Relaxed structures from a DFT study of the surface groups on α-cristobalite SiO2(101) with 2.4 OSiMe3 and 2.4 OH per nm²

They can include metastable forms, forms that only their symmetry keeps from distorting, and reference structures, such as a clean host or a free molecule. Many lattices were held, and may come from another functional. Learned potentials proposed many of the starting structures, and made any amorphous part.

A slab (12 C, 48 H, 64 O and 36 Si atoms), relaxed in r2SCAN+rVV10 with the first 40 atoms held:
160
Lattice="12.8567 0 0 -2.0524 12.6918 0 0 0 22" pbc="T T F"
H 7.08 2.814 4.75
H 3.353 5.987 4.75
H -0.375 9.16 4.75
H 8.755 12.333 4.75
H 1.73 0.184 5.224
H 10.859 3.357 5.224
H 7.132 6.53 5.224
H 3.405 9.703 5.224
O 5.86 1.102 6.082
Si 6.589 2.542 6.105
O 2.133 4.275 6.082
Si 2.862 5.715 6.105
O 11.262 7.448 6.082
Si -0.866 8.888 6.105
O 7.535 10.621 6.082
Si 8.264 12.061 6.105
O 9.266 0.518 6.524
O 5.539 3.691 6.524
O 1.812 6.864 6.524
O 10.941 10.037 6.524
Si 2.254 0.294 6.593
O 0 2.816 6.648
Si 11.383 3.467 6.593
O 9.129 5.989 6.648
Si 7.656 6.64 6.593
O 5.402 9.162 6.648
Si 3.929 9.813 6.593
O 1.675 12.335 6.648
O 2.383 1.84 7.04
O 11.512 5.013 7.04
O 7.785 8.186 7.04
O 4.058 11.358 7.04
Si 5.232 0.017 7.095
Si 1.505 3.19 7.095
Si 10.634 6.363 7.095
Si 6.907 9.536 7.095
O 7.806 2.577 7.164
O 4.078 5.75 7.164
O 0.351 8.923 7.164
O 9.48 12.096 7.164
Si 9.104 1.723 7.585
O 10.411 2.672 7.618
Si 5.377 4.892 7.597
O 6.683 5.845 7.618
Si 1.649 8.069 7.59
O 2.958 9.016 7.618
Si 10.778 11.235 7.604
O -0.773 12.191 7.618
O 5.282 0.635 8.587
O 1.521 3.802 8.601
O 10.677 7.001 8.579
O 6.939 10.151 8.596
O 8.879 1.123 9.061
O 5.179 4.294 9.084
O 1.428 7.485 9.074
O 10.585 10.639 9.095
O 0.485 1.886 10.047
O 9.607 5.067 9.966
O 5.878 8.223 10.007
O 2.119 11.404 9.982
Si 4.838 0.184 10.071
Si 1.121 3.37 10.109
Si 10.248 6.55 10.067
Si 6.509 9.709 10.091
O 11.093 0.572 10.403
O 3.633 6.934 10.419
Si 9.596 1.161 10.502
O 7.373 3.764 10.482
Si 5.862 4.323 10.549
Si 2.136 7.526 10.522
O -0.111 10.095 10.537
O 3.73 1.215 10.631
O 9.136 7.567 10.647
Si -1.62 10.669 10.578
O 0.019 4.377 10.738
O 5.397 10.721 10.688
Si 12.548 0.882 11.042
Si 8.873 4.066 11.009
O 11.532 6.599 11.039
Si 5.103 7.226 11.022
O 6.107 0.23 11.065
O 9.686 2.671 11.083
O 2.413 3.429 11.076
O 5.913 5.833 11.139
O 2.21 9.029 11.124
O 7.771 9.758 11.093
Si 1.389 10.423 11.051
O -1.552 12.182 11.155
O 8.723 0.242 11.489
O 4.999 3.381 11.532
O 1.28 6.593 11.511
Si 3.638 2.509 11.597
Si -0.086 5.736 11.616
Si 9.001 8.853 11.626
O 10.346 9.748 11.56
Si 5.315 12.06 11.598
O 12.448 1.487 12.545
O 8.912 4.676 12.511
O 5.047 7.834 12.527
O 1.429 11.063 12.542
H 12.066 2.363 12.657
H 8.46 5.509 12.675
H 4.667 8.71 12.651
H 1.08 11.952 12.667
O 3.393 1.99 13.099
O 8.733 8.335 13.117
O -0.307 5.408 13.175
H 0.018 8.497 13.18
O 5.141 11.681 13.151
H 7.662 2.124 13.378
H 11.183 8.212 13.597
H 5.973 1.719 13.698
H 3.881 4.959 13.917
H 9.891 0.332 14.037
C -0.652 8.145 13.971
C 6.983 1.675 14.111
H 6.399 9.871 14.083
H 0.937 3.624 14.151
H 6.877 6.045 14.154
H 2.269 6.817 14.265
H 5.256 3.983 14.439
Si -0.164 6.429 14.494
Si 5.447 12.62 14.503
Si 3.188 2.668 14.61
Si 8.099 8.134 14.635
C 4.212 4.224 14.658
H 0.844 1.984 14.799
H 8.48 5.638 14.812
H -0.553 8.849 14.804
C 1.373 2.938 14.881
C 7.649 6.344 14.873
H 5.671 8.489 14.901
C 6.551 9.136 14.875
C 7.271 12.634 14.887
H 7.016 2.307 15.004
C 1.599 6.518 15.078
H 7.672 11.65 15.137
H 1.963 5.577 15.489
H 10.562 5.654 15.49
H 4.177 4.708 15.639
H 3.397 11.767 15.569
H 3.331 0.465 15.726
H 9.516 0.604 15.739
H 9.673 9.728 15.68
C 11.607 5.687 15.807
H 6.606 9.673 15.825
H 4.862 1.336 15.88
C 3.779 1.451 15.883
H 1.188 3.342 15.882
H 7.201 6.233 15.867
H 1.677 7.279 15.862
H 10.26 8.075 15.889
C 9.364 8.696 15.879
C 4.442 11.865 15.872
H 11.923 4.659 16.009
H 4.808 10.867 16.119
H 11.66 6.245 16.747
H 4.474 12.471 16.782
H 3.482 1.79 16.881
H 8.924 8.668 16.882

A slab (12 C, 48 H, 64 O and 36 Si atoms), relaxed in rev-vdW-DF2 with the first 40 atoms held:
160
Lattice="12.8567 0 0 -2.0524 12.6918 0 0 0 22" pbc="T T F"
H 7.08 2.814 4.75
H 3.353 5.987 4.75
H -0.375 9.16 4.75
H 8.755 12.333 4.75
H 1.73 0.184 5.224
H 10.859 3.357 5.224
H 7.132 6.53 5.224
H 3.405 9.703 5.224
O 5.86 1.102 6.082
Si 6.589 2.542 6.105
O 2.133 4.275 6.082
Si 2.862 5.715 6.105
O 11.262 7.448 6.082
Si -0.866 8.888 6.105
O 7.535 10.621 6.082
Si 8.264 12.061 6.105
O 9.266 0.518 6.524
O 5.539 3.691 6.524
O 1.812 6.864 6.524
O 10.941 10.037 6.524
Si 2.254 0.294 6.593
O 0 2.816 6.648
Si 11.383 3.467 6.593
O 9.129 5.989 6.648
Si 7.656 6.64 6.593
O 5.402 9.162 6.648
Si 3.929 9.813 6.593
O 1.675 12.335 6.648
O 2.383 1.84 7.04
O 11.512 5.013 7.04
O 7.785 8.186 7.04
O 4.058 11.358 7.04
Si 5.232 0.017 7.095
Si 1.505 3.19 7.095
Si 10.634 6.363 7.095
Si 6.907 9.536 7.095
O 7.806 2.577 7.164
O 4.078 5.75 7.164
O 0.351 8.923 7.164
O 9.48 12.096 7.164
Si 9.104 1.718 7.605
O 10.421 2.671 7.65
Si 5.378 4.887 7.619
O 6.692 5.845 7.65
Si 1.649 8.064 7.61
O 2.968 9.016 7.649
Si 10.78 11.229 7.627
O -0.764 12.191 7.649
O 5.288 0.644 8.598
O 1.52 3.812 8.614
O 10.683 7.013 8.589
O 6.939 10.16 8.611
O 8.857 1.104 9.085
O 5.166 4.273 9.111
O 1.401 7.468 9.099
O 10.575 10.619 9.124
O 9.594 5.066 9.975
O 5.855 8.221 10.019
O 2.101 11.404 9.999
Si 4.819 0.198 10.089
O 0.471 1.883 10.066
Si 1.099 3.383 10.131
Si 10.23 6.565 10.083
Si 6.484 9.721 10.112
O 11.091 0.516 10.415
O 3.625 6.872 10.423
Si 9.597 1.141 10.53
O 7.376 3.711 10.513
Si 2.133 7.505 10.55
O 3.685 1.234 10.626
Si 5.864 4.303 10.585
O 9.09 7.582 10.645
O -0.111 10.04 10.583
Si -1.622 10.648 10.62
O 5.349 10.737 10.697
O -0.028 4.39 10.751
Si 8.882 4.053 11.04
Si 5.093 7.207 11.047
O 6.075 0.265 11.119
Si 12.544 0.865 11.075
O 9.731 2.663 11.11
O 2.383 3.462 11.132
O 11.5 6.633 11.094
Si 1.397 10.409 11.09
O 5.948 5.827 11.174
O 2.254 9.019 11.154
O 7.731 9.783 11.154
O -1.518 12.173 11.197
O 8.713 0.246 11.546
Si 3.609 2.51 11.636
O 4.987 3.381 11.593
O 1.268 6.596 11.571
O 10.325 9.747 11.623
Si 5.286 12.068 11.644
Si -0.116 5.743 11.664
Si 8.964 8.85 11.67
O 12.414 1.473 12.588
O 8.923 4.665 12.555
O 4.999 7.817 12.562
O 1.444 11.047 12.597
H 11.974 2.337 12.685
H 8.479 5.517 12.711
H 4.564 8.682 12.668
H 1.091 11.946 12.727
O 3.364 1.951 13.139
O -0.336 5.401 13.233
O 8.697 8.285 13.157
O 5.115 11.678 13.207
H 0.038 8.529 13.283
H 7.735 2.166 13.497
H 11.177 8.24 13.648
H 6.02 1.761 13.754
H 3.844 4.952 13.968
H 9.932 0.264 14.064
C -0.662 8.163 14.053
C 7.025 1.698 14.199
H 0.877 3.595 14.199
H 6.331 9.84 14.152
H 6.875 5.972 14.278
H 2.273 6.784 14.335
H 5.23 3.969 14.498
Si -0.184 6.431 14.568
Si 5.464 12.619 14.569
Si 3.148 2.642 14.663
C 4.176 4.209 14.712
Si 8.065 8.111 14.7
H 0.793 1.942 14.853
C 1.322 2.906 14.932
H 8.517 5.615 14.903
H 5.612 8.408 14.921
H -0.581 8.853 14.909
C 6.484 9.079 14.931
C 7.304 12.593 14.932
C 7.663 6.303 14.978
H 7.035 2.306 15.121
C 1.589 6.523 15.16
H 7.683 11.596 15.201
H 1.942 5.593 15.624
H 10.534 5.619 15.564
H 4.133 4.689 15.704
H 9.618 9.778 15.706
H 3.408 11.754 15.654
H 3.31 0.422 15.781
H 9.57 0.58 15.777
C 3.74 1.423 15.948
H 1.143 3.312 15.943
C 11.584 5.676 15.888
H 1.662 7.326 15.915
C 9.325 8.74 15.936
H 6.515 9.59 15.907
H 4.834 1.328 15.97
H 7.243 6.197 15.995
H 10.237 8.13 15.975
C 4.459 11.871 15.958
H 11.921 4.65 16.109
H 4.839 10.876 16.231
H 11.624 6.255 16.826
H 3.411 1.762 16.945
H 8.87 8.735 16.941
H 4.486 12.504 16.861

A slab (12 C, 48 H, 64 O and 36 Si atoms), relaxed in PBEsol with the first 40 atoms held:
160
Lattice="12.8567 0 0 -2.0524 12.6918 0 0 0 22" pbc="T T F"
H 7.08 2.814 4.75
H 3.353 5.987 4.75
H -0.375 9.16 4.75
H 8.755 12.333 4.75
H 1.73 0.184 5.224
H 10.859 3.357 5.224
H 7.132 6.53 5.224
H 3.405 9.703 5.224
O 5.86 1.102 6.082
Si 6.589 2.542 6.105
O 2.133 4.275 6.082
Si 2.862 5.715 6.105
O 11.262 7.448 6.082
Si -0.866 8.888 6.105
O 7.535 10.621 6.082
Si 8.264 12.061 6.105
O 9.266 0.518 6.524
O 5.539 3.691 6.524
O 1.812 6.864 6.524
O 10.941 10.037 6.524
Si 2.254 0.294 6.593
O 0 2.816 6.648
Si 11.383 3.467 6.593
O 9.129 5.989 6.648
Si 7.656 6.64 6.593
O 5.402 9.162 6.648
Si 3.929 9.813 6.593
O 1.675 12.335 6.648
O 2.383 1.84 7.04
O 11.512 5.013 7.04
O 7.785 8.186 7.04
O 4.058 11.358 7.04
Si 5.232 0.017 7.095
Si 1.505 3.19 7.095
Si 10.634 6.363 7.095
Si 6.907 9.536 7.095
O 7.806 2.577 7.164
O 4.078 5.75 7.164
O 0.351 8.923 7.164
O 9.48 12.096 7.164
Si 9.105 1.72 7.601
O 10.418 2.671 7.639
Si 5.379 4.889 7.614
O 6.69 5.845 7.638
Si 1.651 8.068 7.603
O 2.966 9.016 7.637
Si 10.781 11.233 7.619
O -0.766 12.191 7.637
O 5.292 0.633 8.601
O 1.515 3.798 8.616
O 10.681 6.991 8.596
O 6.948 10.147 8.61
O 8.86 1.122 9.085
O 5.173 4.297 9.113
O 1.408 7.492 9.096
O 10.579 10.642 9.12
O 9.612 5.054 10.007
O 5.89 8.21 10.027
O 2.125 11.399 10.001
Si 4.848 0.184 10.096
O 0.478 1.879 10.081
Si 1.117 3.37 10.135
Si 10.254 6.544 10.096
Si 6.52 9.703 10.113
O 11.084 0.552 10.411
O 3.63 6.927 10.412
Si 9.587 1.155 10.533
O 7.368 3.758 10.521
Si 2.133 7.531 10.546
Si 5.852 4.327 10.591
O -0.108 10.09 10.563
Si -1.621 10.671 10.612
O 3.732 1.216 10.661
O 9.129 7.56 10.675
O 5.394 10.715 10.708
O 0.01 4.377 10.777
O 6.11 0.229 11.115
Si 12.53 0.879 11.083
O 9.693 2.664 11.134
O 2.413 3.438 11.11
Si 8.869 4.062 11.064
O 11.534 6.609 11.088
Si 5.09 7.233 11.055
O 7.776 9.761 11.137
Si 1.393 10.43 11.09
O 5.905 5.837 11.201
O 2.222 9.032 11.172
O -1.553 12.182 11.213
O 8.728 0.238 11.549
Si 3.631 2.506 11.646
O 4.997 3.386 11.596
O 1.292 6.596 11.558
O 10.358 9.741 11.61
Si 5.318 12.043 11.649
Si -0.081 5.738 11.67
Si 9.006 8.843 11.672
O 12.394 1.484 12.592
O 8.907 4.652 12.581
O 4.991 7.858 12.557
H 4.622 8.756 12.639
O 1.43 11.076 12.588
H 11.995 2.368 12.672
H 8.487 5.515 12.747
H 1.116 11.993 12.688
O 3.369 1.964 13.145
O -0.293 5.409 13.242
O 8.751 8.313 13.17
O 5.145 11.621 13.2
H 0.184 8.538 13.319
H 7.648 2.084 13.654
H 11.315 8.266 13.679
H 5.94 1.629 13.893
C -0.522 8.168 14.083
H 9.893 0.185 14.195
C 6.949 1.565 14.333
H 0.933 3.634 14.263
H 2.382 6.704 14.264
H 6.412 9.829 14.295
H 3.995 4.78 14.371
H 7.075 5.924 14.428
Si -0.069 6.428 14.57
Si 5.424 12.491 14.617
Si 3.103 2.472 14.723
Si 8.188 8.123 14.73
H 0.697 1.94 14.76
H 5.722 8.276 14.816
C 1.296 2.848 14.946
H 5.267 3.657 14.918
H 8.783 5.656 14.9
H -0.432 8.845 14.95
C 6.554 8.979 14.979
C 7.244 12.49 15.039
C 4.21 3.94 15.052
C 7.906 6.305 15.05
C 1.717 6.44 15.104
H 6.948 2.122 15.287
H 7.628 11.494 15.307
H 3.022 0.123 15.539
H 2.044 5.475 15.518
H 3.363 11.522 15.605
H 10.657 5.736 15.68
H 9.679 9.883 15.669
C 3.54 1.049 15.844
H 9.468 0.468 15.901
H 4.622 0.849 15.863
C 11.729 5.725 15.935
H 1.851 7.207 15.887
H 10.388 8.266 15.921
C 9.444 8.833 15.914
C 4.408 11.645 15.932
H 1.109 3.178 15.983
H 6.498 9.356 16.015
H 4.083 4.306 16.085
H 12.017 4.679 16.136
H 7.585 6.188 16.101
H 4.81 10.643 16.15
H 3.222 1.282 16.876
H -0.994 6.298 16.869
H 9.027 8.81 16.936
H 4.408 12.224 16.872
